Relaxed surfaces of AlTi2B6 (C2/m)

Miller indices refer to the conventional cell with roughly a = 8.3 Å, b = 3.0 Å, c = 12.3 Å, beta = 97.1°. A slab's termination, or an adsorbate's site, needn't be the most stable one. Unless it was free, the lattice is the bulk crystal's, which may come from another functional.

A (001) slab (2 Al, 12 B and 4 Ti atoms), relaxed in RPBE:
18
Lattice="3.0365 0 0 -1.5182 4.1884 0 0 0 25.6772" pbc="T T F"
B 1.518 0.949 7.432
Al 0 2.635 7.522
B 0 0.391 8.015
B 1.518 3.488 9.41
Ti 1.518 1.096 9.799
B 0 2.917 10.071
B 0 1.816 11.467
Ti 1.518 3.619 11.81
B 1.518 1.255 12.149
B 1.518 0.143 13.528
Ti 0 1.967 13.867
B 1.518 3.77 14.21
B 1.518 2.669 15.606
Ti 1.518 0.301 15.878
B 0 2.097 16.267
B 0 1.007 17.662
B 1.518 0.449 18.245
Al 1.518 2.95 18.155

A (001) slab with Cl added as an adsorbate (6 Al, 36 B, 1 Cl and 12 Ti atoms), relaxed in RPBE with the first 27 atoms held:
55
Lattice="-4.5547 4.1884 0 -4.5547 -4.1884 0 0 0 25.6772" pbc="T T F"
B -7.591 0.949 6.182
B -4.555 0.949 6.182
B -1.518 0.949 6.182
Al -4.555 -1.553 6.272
Al -6.073 2.635 6.272
Al -3.036 2.635 6.272
B -4.555 -3.798 6.765
B -6.073 0.391 6.765
B -3.036 0.391 6.765
B -6.073 -0.7 8.16
B -3.036 -0.7 8.16
B -4.555 3.488 8.16
Ti -7.591 1.096 8.549
Ti -4.555 1.096 8.549
Ti -1.518 1.096 8.549
B -7.591 -1.272 8.821
B -4.555 -1.272 8.821
B -1.518 -1.272 8.821
B -4.555 -2.373 10.217
B -6.073 1.816 10.217
B -3.036 1.816 10.217
Ti -6.073 -0.569 10.56
Ti -3.036 -0.569 10.56
Ti -4.555 3.619 10.56
B -7.591 1.255 10.899
B -4.555 1.255 10.899
B -1.518 1.255 10.899
B -7.591 0.142 12.274
B -4.555 0.142 12.274
B -1.518 0.147 12.281
Ti -4.555 -2.222 12.616
Ti -6.073 1.974 12.621
Ti -3.036 1.966 12.616
B -6.073 -0.421 12.955
B -3.035 -0.412 12.962
B -4.556 3.776 12.962
B -3.04 -1.519 14.345
B -4.551 2.669 14.344
B -6.073 -1.514 14.363
Ti -7.577 0.297 14.613
Ti -4.568 0.297 14.612
Ti -1.518 0.294 14.662
B -4.556 -2.096 15.004
B -3.035 2.093 15.003
B -6.073 2.135 15.063
B -4.542 -3.16 16.41
B -6.073 1.035 16.425
B -3.05 1.029 16.41
Al -3.211 -1.319 16.752
Al -4.38 2.87 16.75
B -7.603 0.469 17.008
B -4.542 0.468 17.007
Al -6.072 -1.106 17.138
B -1.519 0.769 17.094
Cl -1.519 -0.462 18.622

A (001) slab with Cl added as an adsorbate (6 Al, 36 B, 1 Cl and 12 Ti atoms), relaxed in RPBE with the first 27 atoms held:
55
Lattice="-4.5547 4.1884 0 -4.5547 -4.1884 0 0 0 25.6772" pbc="T T F"
B -7.591 0.949 6.182
B -4.555 0.949 6.182
B -1.518 0.949 6.182
Al -4.555 -1.553 6.272
Al -6.073 2.635 6.272
Al -3.036 2.635 6.272
B -4.555 -3.798 6.765
B -6.073 0.391 6.765
B -3.036 0.391 6.765
B -6.073 -0.7 8.16
B -3.036 -0.7 8.16
B -4.555 3.488 8.16
Ti -7.591 1.096 8.549
Ti -4.555 1.096 8.549
Ti -1.518 1.096 8.549
B -7.591 -1.272 8.821
B -4.555 -1.272 8.821
B -1.518 -1.272 8.821
B -4.555 -2.373 10.217
B -6.073 1.816 10.217
B -3.036 1.816 10.217
Ti -6.073 -0.569 10.56
Ti -3.036 -0.569 10.56
Ti -4.555 3.619 10.56
B -7.591 1.255 10.899
B -4.555 1.255 10.899
B -1.518 1.255 10.899
B -7.594 0.142 12.279
B -4.555 0.144 12.283
B -1.516 0.142 12.279
Ti -4.555 -2.226 12.611
Ti -6.073 1.964 12.618
Ti -3.036 1.964 12.618
B -6.077 -0.417 12.964
B -3.033 -0.417 12.964
B -4.555 3.764 12.965
B -6.075 -1.531 14.341
B -3.034 -1.531 14.341
B -4.555 2.669 14.362
Ti -7.597 0.291 14.649
Ti -4.555 0.338 14.64
Ti -1.512 0.291 14.649
B -4.555 -2.104 14.969
B -6.069 2.093 15.02
B -3.04 2.093 15.02
B -4.555 -3.182 16.359
B -6.06 0.977 16.424
B -3.05 0.977 16.424
Al -6.155 -1.282 16.813
Al -2.954 -1.282 16.813
B -4.555 0.29 16.962
B -7.591 0.514 17.037
B -1.518 0.514 17.037
Al -4.555 3.816 18.236
Cl -4.555 3.084 20.23

A (001) slab with OH added as an adsorbate (6 Al, 36 B, 1 H, 1 O and 12 Ti atoms), relaxed in RPBE with the first 27 atoms held:
56
Lattice="-4.5547 4.1884 0 -4.5547 -4.1884 0 0 0 25.6772" pbc="T T F"
B -7.591 0.949 6.182
B -4.555 0.949 6.182
B -1.518 0.949 6.182
Al -4.555 -1.553 6.272
Al -6.073 2.635 6.272
Al -3.036 2.635 6.272
B -4.555 -3.798 6.765
B -6.073 0.391 6.765
B -3.036 0.391 6.765
B -6.073 -0.7 8.16
B -3.036 -0.7 8.16
B -4.555 3.488 8.16
Ti -7.591 1.096 8.549
Ti -4.555 1.096 8.549
Ti -1.518 1.096 8.549
B -7.591 -1.272 8.821
B -4.555 -1.272 8.821
B -1.518 -1.272 8.821
B -4.555 -2.373 10.217
B -6.073 1.816 10.217
B -3.036 1.816 10.217
Ti -6.073 -0.569 10.56
Ti -3.036 -0.569 10.56
Ti -4.555 3.619 10.56
B -7.591 1.255 10.899
B -4.555 1.255 10.899
B -1.518 1.255 10.899
B -7.591 0.142 12.274
B -4.555 0.142 12.274
B -1.518 0.147 12.278
Ti -4.555 -2.221 12.616
Ti -6.073 1.974 12.625
Ti -3.036 1.967 12.616
B -6.073 -0.419 12.955
B -3.035 -0.413 12.961
B -4.557 3.776 12.962
B -3.037 -1.518 14.347
B -4.554 2.67 14.347
B -6.073 -1.514 14.362
Ti -7.579 0.294 14.614
Ti -4.567 0.294 14.615
Ti -1.518 0.295 14.648
B -4.552 -2.091 15.003
B -3.039 2.098 15.004
B -6.073 2.128 15.074
B -4.542 -3.16 16.392
B -6.073 1.005 16.431
B -3.05 1.028 16.394
Al -3.178 -1.329 16.768
Al -4.416 2.86 16.77
Al -6.074 -1.163 17.032
B -7.615 0.448 17.019
B -4.531 0.448 17.02
B -1.518 0.693 17.033
O -1.515 -0.574 17.977
H -1.512 -0.404 18.936

A (001) slab with OH added as an adsorbate (6 Al, 36 B, 1 H, 1 O and 12 Ti atoms), relaxed in RPBE with the first 27 atoms held:
56
Lattice="-4.5547 4.1884 0 -4.5547 -4.1884 0 0 0 25.6772" pbc="T T F"
B -7.591 0.949 6.182
B -4.555 0.949 6.182
B -1.518 0.949 6.182
Al -4.555 -1.553 6.272
Al -6.073 2.635 6.272
Al -3.036 2.635 6.272
B -4.555 -3.798 6.765
B -6.073 0.391 6.765
B -3.036 0.391 6.765
B -6.073 -0.7 8.16
B -3.036 -0.7 8.16
B -4.555 3.488 8.16
Ti -7.591 1.096 8.549
Ti -4.555 1.096 8.549
Ti -1.518 1.096 8.549
B -7.591 -1.272 8.821
B -4.555 -1.272 8.821
B -1.518 -1.272 8.821
B -4.555 -2.373 10.217
B -6.073 1.816 10.217
B -3.036 1.816 10.217
Ti -6.073 -0.569 10.56
Ti -3.036 -0.569 10.56
Ti -4.555 3.619 10.56
B -7.591 1.255 10.899
B -4.555 1.255 10.899
B -1.518 1.255 10.899
B -7.59 0.145 12.28
B -4.555 0.142 12.274
B -1.52 0.143 12.274
Ti -4.555 -2.221 12.622
Ti -6.074 1.968 12.611
Ti -3.033 1.973 12.623
B -6.073 -0.415 12.967
B -3.038 -0.417 12.955
B -4.554 3.777 12.955
B -4.555 2.665 14.324
B -6.067 -1.518 14.367
B -3.043 -1.512 14.36
Ti -7.596 0.289 14.646
Ti -4.543 0.297 14.616
Ti -1.528 0.3 14.623
B -4.551 -2.093 15.036
B -6.083 2.085 14.969
B -3.036 2.134 15.067
B -6.071 1.018 16.351
B -4.544 -3.176 16.455
B -3.045 1.055 16.457
Al -4.79 2.844 16.639
Al -5.956 -1.304 16.883
Al -3.078 -1.146 17.004
B -4.586 0.478 17.005
B -1.509 0.468 17.033
B -7.553 0.67 17.101
O -7.245 -0.353 18.189
H -7.992 -0.692 18.721
